Relaxed structures from a DFT study of a regular O atom near the interface of amorphous Al2O3 on amorphous In3GaZn2O8

They can include metastable forms and reference structures, such as a clean host or a free molecule. Learned potentials proposed many of the starting structures, and made any amorphous part.

A reaction's end (Al52Ga10HIn30O158Zn20, charge +1), relaxed in HSE06:
271
Lattice="11 0 0 0 11 0 0 0 26.1985" pbc="T T T"
O 7.718 9.63 0.183
O 0.336 10.05 0.198
In 8.35 3.486 0.267
Zn 3.596 0.276 0.728
In 2.587 3.69 0.673
O 5.636 7.66 0.902
O 9.343 5.025 1.119
In 3.447 7.463 1.111
O 1.312 7.71 1.146
In 9.471 9.047 1.068
Zn 7.529 0.402 1.153
O 5.938 3.007 1.151
Ga 5.728 4.875 1.155
O 3.911 5.227 1.377
In 0.133 5.99 1.403
Zn 10.985 2.325 1.618
O 9.056 2.094 1.653
H 6.052 7.24 1.686
O 3.254 9.666 1.777
O 3.273 1.982 1.903
Zn 1.323 9.742 1.964
O 1.042 3.85 2.282
O 6.012 0.052 2.419
O 9.459 7.449 2.385
O 0.837 0.743 2.618
O 6.532 5.811 2.598
O 8.874 10.474 2.568
Zn 8.482 5.689 2.719
In 5.291 1.944 2.829
O 3.886 7.222 3.151
Zn 4.084 5.178 3.444
Ga 2.326 1.527 3.474
Zn 8.842 2.671 3.506
Ga 10.304 0.025 3.591
O 0.571 6.441 3.585
O 0.231 9.387 3.639
In 4.264 9.417 3.584
O 7.151 1.921 3.973
O 9.409 4.441 4.03
O 4.816 3.53 4.064
Ga 10.204 7.678 4.101
O 3.66 0.415 4.22
O 6.123 8.878 4.217
In 7.245 10.653 4.22
In 0.636 4.373 4.298
Zn 2.292 7.077 4.317
O 10.013 1.482 4.611
In 6.451 6.886 4.663
O 2.652 5.233 4.844
O 1.775 2.54 4.906
O 8.55 7.123 4.99
O 2.929 8.707 5.202
Zn 1.155 9.445 5.406
In 6.29 2.916 5.586
O 8.874 10.164 5.565
O 6.86 5.01 5.676
O 10.845 8.037 5.877
O 6.364 0.469 6.025
Zn 4.345 0.523 6.052
In 8.978 4.919 6.08
In 3.036 3.912 6.309
O 0.138 4.829 6.272
O 5.101 6.889 6.265
In 9.132 1.055 6.496
Zn 1.142 1.571 6.547
O 4.499 2.429 6.571
O 8.075 2.949 6.754
In 8.917 8.383 6.849
O 1.121 10.638 6.869
Zn 0.376 6.54 7.082
In 3.873 8.252 7.117
Zn 5.83 5.451 7.328
O 10.569 2.094 7.463
O 9.351 6.364 7.633
O 4.308 10.277 7.579
O 2.112 2.772 7.792
O 1.786 7.747 7.85
O 7.172 8.701 7.917
In 6.446 10.727 8.018
O 4.133 4.695 8.095
Ga 0.924 9.451 8.233
O 8.368 0.54 8.412
In 4.008 2.497 8.7
O 10.176 9.076 8.749
O 5.949 1.693 8.931
In 7.757 2.766 8.86
O 6.797 4.812 8.916
In 0.337 2.98 9.137
O 4.378 8.002 9.196
Zn 8.621 5.571 9.258
O 9.405 3.817 9.731
Zn 2.236 7.502 9.817
In 6.547 8.1 9.824
O 1.829 9.61 9.834
In 3.975 10.056 9.859
O 3.307 1.004 9.961
In 4.763 5.209 10.06
O 6.096 10.127 10.143
In 9.231 0.106 10.241
O 10.9 1.244 10.289
Ga 10.115 8.049 10.335
O 1.762 3.782 10.4
O 8.472 7.183 10.395
O 0.485 6.905 10.624
Zn 1.56 0.421 10.658
O 4.566 3.252 10.707
Zn 5.916 1.651 10.938
O 7.939 1.69 10.904
O 3.17 6.33 11.052
O 5.969 6.509 11.126
O 9.809 9.509 11.51
Ga 2.936 2.849 11.582
In 9.151 2.997 11.927
In 1.365 5.349 11.86
O 3.718 9.531 12.012
Zn 7.815 6.443 12.166
O 2.086 1.368 12.29
In 4.46 7.478 12.299
O 10.803 4.003 12.445
O 7.912 4.58 12.639
O 5.34 1.213 12.703
O 6.2 8.532 12.749
O 2.882 4.174 12.847
Zn 5.502 10.325 12.833
O 10.009 1.408 13.291
Ga 9.9 8.982 13.308
O 8.675 7.604 13.51
Ga 0.829 1.464 13.59
O 0.604 8.403 13.74
In 2.45 9.449 13.658
O 0.845 5.697 14.002
O 3.388 7.533 14.013
Ga 5.899 2.044 14.214
Al 10.932 4.237 14.17
O 5.663 3.886 14.273
Al 7.497 4.233 14.316
O 7.709 2.429 14.442
Zn 3.832 4.482 14.394
O 1.353 10.979 14.548
In 7.112 8.516 14.616
O 0.924 2.9 14.733
O 6.354 10.468 14.695
O 9.413 9.952 14.829
Al 0.726 7.109 14.954
O 9.428 4.502 15.068
In 9.141 1.097 15.211
O 7.266 5.713 15.388
O 3.052 9.394 15.726
O 5.254 1.587 15.938
O 4.04 5.786 15.922
O 10.186 7.274 15.869
Al 3.622 7.643 15.86
Al 8.959 5.984 15.978
O 5.609 7.695 15.968
O 1.904 6.889 16.215
Al 6.151 0.081 16.309
O 3.007 3.545 16.274
Al 9.754 8.983 16.312
Al 1.815 10.549 16.253
Al 5.753 5.874 16.421
Al 1.211 2.662 16.494
O 8.066 8.496 16.634
O 10.374 2.089 16.68
Al 2.367 5.207 16.703
O 7.831 0.434 16.796
O 2.043 1.165 16.874
Al 4.542 2.895 16.949
O 0.284 9.745 16.925
O 0.644 4.333 17.04
O 5.73 4.205 17.245
Al 9.773 3.608 17.397
O 5.495 9.872 17.413
Al 6.526 8.295 17.505
O 8.89 5.195 17.565
O 8.037 2.926 17.843
O 3.835 7.777 17.869
O 6.611 6.432 17.988
Al 7.257 4.495 18.138
O 2.583 10.295 18.218
Al 7.919 1.269 18.344
Al 4.07 9.431 18.336
O 4.196 2.064 18.444
O 2.534 5.325 18.453
Al 2.539 1.167 18.697
Al 0.826 9.649 18.66
O 1.422 2.597 18.81
Al 2.686 6.986 18.945
Al 1.098 4.394 19.089
O 6.464 0.668 19.168
O 10.202 3.525 19.191
O 1.314 8.033 19.157
O 6.795 8.575 19.26
O 10.14 9.122 19.253
O 9.326 0.925 19.366
Al 10.887 1.884 19.549
O 0.041 5.782 19.479
O 0.771 0.224 19.568
Al 7.204 6.847 19.707
O 7.481 4.8 19.898
Al 10.655 7.476 19.908
Al 5.061 1.616 19.952
Al 9.424 5.076 19.959
O 8.917 6.85 20.04
O 4.513 9.426 20.138
Al 9.485 10.39 20.242
Al 6.367 10.059 20.271
O 3.34 0.946 20.394
O 3.415 6.82 20.541
O 1.858 4.333 20.905
O 5.924 6.46 20.91
O 5.864 2.934 20.968
O 7.968 10.243 21.043
O 0.453 1.925 21.283
Al 4.799 7.834 21.269
O 5.567 0.452 21.383
Al 6.117 4.724 21.376
Al 0.953 0.205 21.459
Al 3.787 10.562 21.454
O 9.804 4.655 21.639
O 0.142 7.476 21.62
O 2.098 9.844 21.56
Al 2.928 5.542 21.653
O 10.409 10.418 21.724
O 6.126 8.862 21.959
Al 1.381 3.123 22.093
Al 6.463 1.792 22.262
O 4.353 4.668 22.294
Al 1.699 8.166 22.387
Al 0.079 5.789 22.507
O 3.627 8.198 22.619
Al 7.553 9.577 22.611
O 8.125 2.311 22.726
O 1.849 6.325 22.803
O 7.137 4.902 22.926
O 2.763 2.444 23.041
Al 8.8 4.141 23.009
O 0.64 4.078 23.329
O 3.963 10.912 23.263
O 1.008 0.431 23.422
O 8.958 8.894 23.438
Al 10.441 9.978 23.402
O 7.046 0.058 23.572
Al 4.134 3.441 23.562
O 5.562 2.389 23.691
O 9.772 5.939 23.726
Al 2.646 0.864 23.878
O 0.744 8.817 23.862
Al 8.381 1.291 24.187
Al 4.134 7.891 24.251
Al 5.394 10.786 24.309
Al 6.544 5.793 24.379
O 4.966 6.412 24.424
Al 9.218 7.404 24.412
O 9.803 0.289 24.525
O 9.366 3.479 24.605
O 5.391 9.094 24.786
O 7.535 7.183 24.933
Al 0.099 3.827 24.958
Al 0.495 0.59 25.314
O 4.037 3.375 25.345
O 2.814 8.082 25.387
O 2.301 0.617 25.546
O 7.442 1.763 25.62
Al 5.639 2.399 25.601
Al 1.003 8.408 25.618
O 6.683 4.683 25.748
O 5.084 0.706 25.759
O 10.268 7.732 25.78
Al 6.617 8.416 25.84
O 0.379 2.292 25.867
O 1.063 4.893 25.992
